Relaxed structures: Pnma ScAlO3(100) on Fd-3m Y2Ti2O7(110)

2 cells of ScAlO3(100) on 1 of Y2Ti2O7(110), with [010] along [1-10]; the film is strained by +2.3% and −0.8% in the plane and −0.3% along its normal. The learned potential PET-MAD placed the film on the substrate, for up to three pairs of terminations. DFT then relaxed up to 6 Å on each side of the interface, with the rest of the substrate held and the rest of the film rigid, and the same atoms of each slab alone.

The interface (28 Al, 168 O, 28 Sc, 24 Ti and 24 Y atoms), relaxed in r2SCAN+rVV10:
272
Lattice="7.1271 0 0 0 10.0793 0 0 0 53.76" pbc="T T F"
O 2 2.576 6.792
O 5.124 2.575 6.789
Ti 3.562 3.559 7.145
Y 7.125 4.025 7.109
O 2.16 5.068 7.326
O 4.972 5.071 7.326
O 0.002 5.932 8.412
O 3.562 0.152 8.733
O 3.564 7.019 8.724
O 0 9.928 8.683
Y 1.793 1.359 8.766
Y 5.333 1.358 8.767
O 7.126 2.785 8.805
Ti 1.869 6.147 8.817
Ti 5.257 6.149 8.816
O 3.563 3.017 8.861
O 1.45 7.645 10.078
O 5.677 7.645 10.078
O 2 5.03 10.248
O 5.125 5.031 10.247
Ti 0 8.946 10.247
Y 3.565 8.757 10.266
Ti 3.565 3.728 10.721
Y 0.001 3.649 10.763
O 1.444 0.04 10.879
O 5.68 0.04 10.875
O 2.118 2.55 10.923
O 5.009 2.55 10.924
O 3.563 4.652 12.318
Y 5.402 6.449 12.323
Y 1.722 6.451 12.321
O 3.562 7.64 12.261
O 7.126 8.039 12.324
O 3.566 0.519 12.388
Ti 1.795 1.181 12.357
Ti 5.347 1.183 12.357
O 0 2.076 12.369
O 7.125 5.097 12.376
O 1.461 0 13.802
O 5.666 0 13.802
O 2.103 2.52 13.802
O 5.024 2.52 13.802
Y 0 3.78 14.122
Ti 3.564 3.78 14.122
Ti 0 8.819 14.122
Y 3.564 8.819 14.122
O 2.103 5.04 14.443
O 5.024 5.04 14.443
O 1.461 7.559 14.443
O 5.666 7.559 14.443
O 3.564 0 15.904
Y 1.782 1.26 15.904
Y 5.345 1.26 15.904
O 0 2.52 15.904
O 3.564 2.974 15.904
O 0 5.494 15.904
Ti 1.782 6.3 15.904
Ti 5.345 6.3 15.904
O 3.564 7.106 15.904
O 0 9.625 15.904
O 2.103 5.04 17.365
O 5.024 5.04 17.365
O 1.461 7.559 17.365
O 5.666 7.559 17.365
Y 0 3.78 17.686
Ti 3.564 3.78 17.686
Ti 0 8.819 17.686
Y 3.564 8.819 17.686
O 1.461 0 18.007
O 5.666 0 18.007
O 2.103 2.52 18.007
O 5.024 2.52 18.007
O 3.564 0.454 19.468
Ti 1.782 1.26 19.468
Ti 5.345 1.26 19.468
O 0 2.066 19.468
O 3.564 4.586 19.468
O 0 5.04 19.468
Y 1.782 6.3 19.468
Y 5.345 6.3 19.468
O 3.564 7.559 19.468
O 0 8.013 19.468
O 1.461 0 20.929
O 5.666 0 20.929
O 2.103 2.52 20.929
O 5.024 2.52 20.929
Y 0 3.78 21.25
Ti 3.564 3.78 21.25
Ti 0 8.819 21.25
Y 3.564 8.819 21.25
O 2.103 5.04 21.571
O 5.024 5.04 21.571
O 1.461 7.559 21.571
O 5.666 7.559 21.571
Y 5.351 1.326 22.995
Y 1.892 1.391 22.987
O 3.633 3.023 23.029
O 7.106 5.483 23.044
Ti 1.743 6.243 23.018
Ti 5.338 6.262 23.013
O 3.525 7.04 23.02
O 7.056 9.678 23.034
O 3.633 10.043 23.047
O 0.026 2.588 23.1
O 5.643 7.734 24.225
O 1.368 7.626 24.393
O 2.112 5.1 24.53
O 5.008 5.176 24.609
Y 3.47 8.528 24.715
Ti 7.078 8.749 24.67
O 1.659 0.079 24.829
Y 0.025 3.898 24.983
Ti 3.569 3.975 25.023
O 2.182 2.603 25.085
O 5.624 0.024 25.247
O 5.106 2.655 25.251
Ti 1.792 1.176 26.265
Ti 5.495 1.303 26.472
O 0.155 2.075 26.519
O 6.709 7.832 26.527
O 3.496 4.606 26.778
O 3.447 7.529 26.76
O 7.066 5.064 26.877
O 3.621 0.985 26.969
Y 5.165 6.088 27.189
O 1.403 9.643 27.203
Y 1.805 5.963 27.343
Ti 7.02 8.793 27.981
O 6.204 0.431 28.125
Y 3.302 9.218 28.264
O 5.539 7.787 28.916
O 1.043 7.64 28.956
O 1.77 5.232 29.52
O 4.831 5.262 29.49
O 1.742 0.135 29.683
O 4.532 0.145 29.856
Sc 6.695 0.953 30.148
Sc 6.812 6.233 30.117
O 3.252 3.075 30.197
O 3.243 7.986 30.289
Al 4.948 3.741 30.544
Al 1.56 3.739 30.559
O 6.824 4.111 30.579
Al 1.51 8.619 30.616
Al 4.975 8.61 30.614
Sc 3.112 1.153 30.826
Sc 3.295 6.035 30.785
O 6.799 9.17 30.771
O 1.045 2.085 31.4
O 5.458 2.103 31.432
O 5.473 7.05 31.542
O 0.995 7.084 31.567
O 1.894 4.565 32.136
O 4.597 4.57 32.12
O 1.886 9.565 32.191
O 4.698 9.481 32.275
Sc 6.816 3.467 32.71
Sc 6.784 8.54 32.816
O 3.245 1.677 32.879
O 3.248 6.702 32.873
Al 1.476 1.055 33.133
Al 5.014 1.054 33.109
Al 1.462 6.113 33.12
Al 5.032 6.103 33.125
O 6.819 0.517 33.325
O 6.81 5.465 33.343
Sc 3.248 3.686 33.504
Sc 3.251 8.693 33.497
O 1.043 2.619 34.11
O 5.451 2.622 34.107
O 1.019 7.633 34.166
O 5.478 7.613 34.177
O 1.901 0.084 34.716
O 4.596 0.096 34.717
O 1.901 5.124 34.716
O 4.596 5.136 34.717
Sc 6.804 1.155 35.382
Sc 6.804 6.195 35.382
O 3.25 2.982 35.504
O 3.25 8.022 35.504
Al 1.462 3.583 35.733
Al 5.027 3.583 35.734
Al 1.462 8.623 35.733
Al 5.027 8.623 35.734
O 6.803 4.186 35.961
O 6.803 9.226 35.961
Sc 3.247 0.972 36.081
Sc 3.247 6.012 36.081
O 1.027 2.04 36.748
O 5.458 2.03 36.75
O 1.027 7.08 36.748
O 5.458 7.07 36.75
O 1.894 4.55 37.321
O 4.588 4.56 37.321
O 1.894 9.59 37.321
O 4.588 9.6 37.321
Sc 6.811 3.489 37.989
Sc 6.811 8.529 37.989
O 3.24 1.665 38.109
O 3.24 6.705 38.109
Al 1.463 1.062 38.337
Al 5.026 1.063 38.337
Al 1.463 6.101 38.337
Al 5.026 6.103 38.337
O 6.814 0.461 38.566
O 6.814 5.5 38.566
Sc 3.241 3.676 38.688
Sc 3.241 8.716 38.688
O 1.031 2.615 39.353
O 5.465 2.605 39.355
O 5.465 7.644 39.355
O 1.031 7.654 39.353
O 1.901 0.084 39.925
O 4.596 0.096 39.927
O 1.901 5.124 39.925
O 4.596 5.136 39.927
Sc 6.804 1.155 40.591
Sc 6.804 6.195 40.591
O 3.25 2.982 40.714
O 3.25 8.022 40.714
Al 1.462 3.583 40.943
Al 5.027 3.583 40.943
Al 1.462 8.623 40.943
Al 5.027 8.623 40.943
O 6.803 4.186 41.17
O 6.803 9.226 41.17
Sc 3.247 0.972 41.291
Sc 3.247 6.012 41.291
O 1.027 2.04 41.958
O 5.458 2.03 41.959
O 1.027 7.08 41.958
O 5.458 7.07 41.959
O 1.896 4.575 42.519
O 4.588 4.573 42.52
O 1.896 9.614 42.519
O 4.588 9.612 42.52
Sc 6.807 3.501 43.166
Sc 6.807 8.541 43.166
O 3.243 1.648 43.392
O 3.243 6.688 43.392
Al 1.431 1.053 43.56
Al 5.055 1.052 43.561
Al 1.431 6.093 43.56
Al 5.055 6.092 43.561
O 6.807 0.446 43.821
O 6.807 5.485 43.821
Sc 3.241 3.728 43.9
Sc 3.241 8.767 43.9
O 1.052 2.64 44.467
O 5.434 2.64 44.467
O 1.052 7.68 44.467
O 5.434 7.68 44.467
O 1.881 0.042 45.168
O 4.606 0.042 45.168
O 1.881 5.081 45.168
O 4.606 5.081 45.168
Sc 6.805 1.041 46.007
O 3.243 3.206 46.041
Al 1.343 3.458 46.041
Al 5.144 3.457 46.04
Sc 6.805 6.081 46.007
O 3.243 8.246 46.041
Al 1.343 8.498 46.041
Al 5.144 8.497 46.04
Sc 3.241 1.231 46.351
Sc 3.241 6.271 46.351
O 6.807 4.126 46.477
O 6.807 9.166 46.477
O 1.299 1.882 46.976
O 5.186 1.882 46.974
O 1.299 6.922 46.976
O 5.186 6.922 46.974

The strained slab of Pnma ScAlO3(100) alone (28 Al, 84 O and 28 Sc atoms), relaxed in r2SCAN+rVV10:
140
Lattice="7.1271 0 0 0 10.0793 0 0 0 30.72" pbc="T T F"
O 1.622 0.241 6.733
O 4.874 0.242 6.733
O 1.622 5.281 6.733
O 4.874 5.281 6.733
O 3.247 3.044 7.222
O 3.247 8.084 7.222
Sc 6.811 0.893 7.345
Sc 6.811 5.933 7.345
Sc 3.248 1.081 7.686
Al 1.586 3.704 7.655
Al 4.909 3.705 7.655
O 6.811 3.948 7.651
Sc 3.248 6.121 7.686
Al 1.586 8.744 7.655
Al 4.909 8.744 7.655
O 6.811 8.988 7.651
O 1.048 2.083 8.532
O 5.446 2.084 8.532
O 1.048 7.123 8.532
O 5.446 7.123 8.532
O 1.872 4.524 9.23
O 4.621 4.527 9.229
O 1.872 9.564 9.23
O 4.621 9.566 9.229
Sc 6.813 3.445 9.79
Sc 6.813 8.484 9.79
O 3.247 1.682 9.872
O 3.247 6.721 9.872
Al 1.496 1.074 10.134
Al 4.998 1.076 10.133
Al 1.496 6.113 10.134
Al 4.998 6.116 10.133
O 6.811 0.478 10.298
O 6.811 5.518 10.298
Sc 3.248 3.664 10.536
Sc 3.248 8.703 10.536
O 1.03 2.592 11.176
O 5.466 2.596 11.174
O 1.03 7.632 11.176
O 5.466 7.636 11.174
O 1.903 0.086 11.739
O 4.597 0.098 11.74
O 1.903 5.125 11.739
O 4.597 5.138 11.74
Sc 6.806 1.157 12.405
Sc 6.806 6.197 12.405
O 3.251 2.984 12.527
O 3.251 8.023 12.527
Al 1.464 3.585 12.756
Al 5.028 3.585 12.756
Al 1.464 8.624 12.756
Al 5.028 8.624 12.756
O 6.805 4.188 12.984
O 6.805 9.227 12.984
Sc 3.249 0.974 13.104
Sc 3.249 6.013 13.104
O 1.029 2.042 13.771
O 5.46 2.032 13.772
O 1.029 7.081 13.771
O 5.46 7.071 13.772
O 1.895 4.552 14.343
O 4.59 4.562 14.344
O 1.895 9.592 14.343
O 4.59 9.601 14.344
Sc 6.813 3.491 15.011
Sc 6.813 8.531 15.011
O 3.242 1.667 15.132
O 3.242 6.707 15.132
Al 1.465 1.063 15.36
Al 5.028 1.065 15.36
Al 1.465 6.103 15.36
Al 5.028 6.104 15.36
O 6.816 0.463 15.588
O 6.816 5.502 15.588
Sc 3.243 3.678 15.71
Sc 3.243 8.718 15.71
O 1.033 2.616 16.375
O 5.467 2.607 16.377
O 5.467 7.646 16.377
O 1.033 7.656 16.375
O 1.903 0.086 16.948
O 4.597 0.098 16.949
O 1.903 5.125 16.948
O 4.597 5.138 16.949
Sc 6.806 1.157 17.614
Sc 6.806 6.197 17.614
O 3.251 2.984 17.736
O 3.251 8.023 17.736
Al 1.464 3.585 17.965
Al 5.028 3.585 17.966
Al 1.464 8.624 17.965
Al 5.028 8.624 17.966
O 6.805 4.188 18.193
O 6.805 9.227 18.193
Sc 3.249 0.974 18.313
Sc 3.249 6.013 18.313
O 1.029 2.042 18.98
O 5.46 2.032 18.982
O 1.029 7.081 18.98
O 5.46 7.071 18.982
O 1.898 4.577 19.542
O 4.59 4.574 19.543
O 1.898 9.616 19.542
O 4.59 9.614 19.543
Sc 6.809 3.503 20.188
Sc 6.809 8.543 20.188
O 3.244 1.65 20.415
O 3.244 6.689 20.415
Al 1.433 1.055 20.582
Al 5.056 1.054 20.584
Al 1.433 6.095 20.582
Al 5.056 6.094 20.584
O 6.809 0.448 20.844
O 6.809 5.487 20.844
Sc 3.243 3.729 20.923
Sc 3.243 8.769 20.923
O 1.054 2.642 21.489
O 5.436 2.642 21.489
O 1.054 7.681 21.489
O 5.436 7.681 21.489
O 1.883 0.043 22.19
O 4.608 0.043 22.191
O 1.883 5.083 22.19
O 4.608 5.083 22.191
Sc 6.807 1.043 23.029
Sc 6.807 6.082 23.029
O 3.244 3.208 23.064
Al 1.345 3.46 23.063
Al 5.145 3.459 23.062
O 3.244 8.248 23.064
Al 1.345 8.5 23.063
Al 5.145 8.499 23.062
Sc 3.243 1.233 23.374
Sc 3.243 6.272 23.374
O 6.809 4.128 23.5
O 6.809 9.168 23.5
O 1.301 1.884 23.998
O 5.188 1.884 23.996
O 1.301 6.924 23.998
O 5.188 6.923 23.996
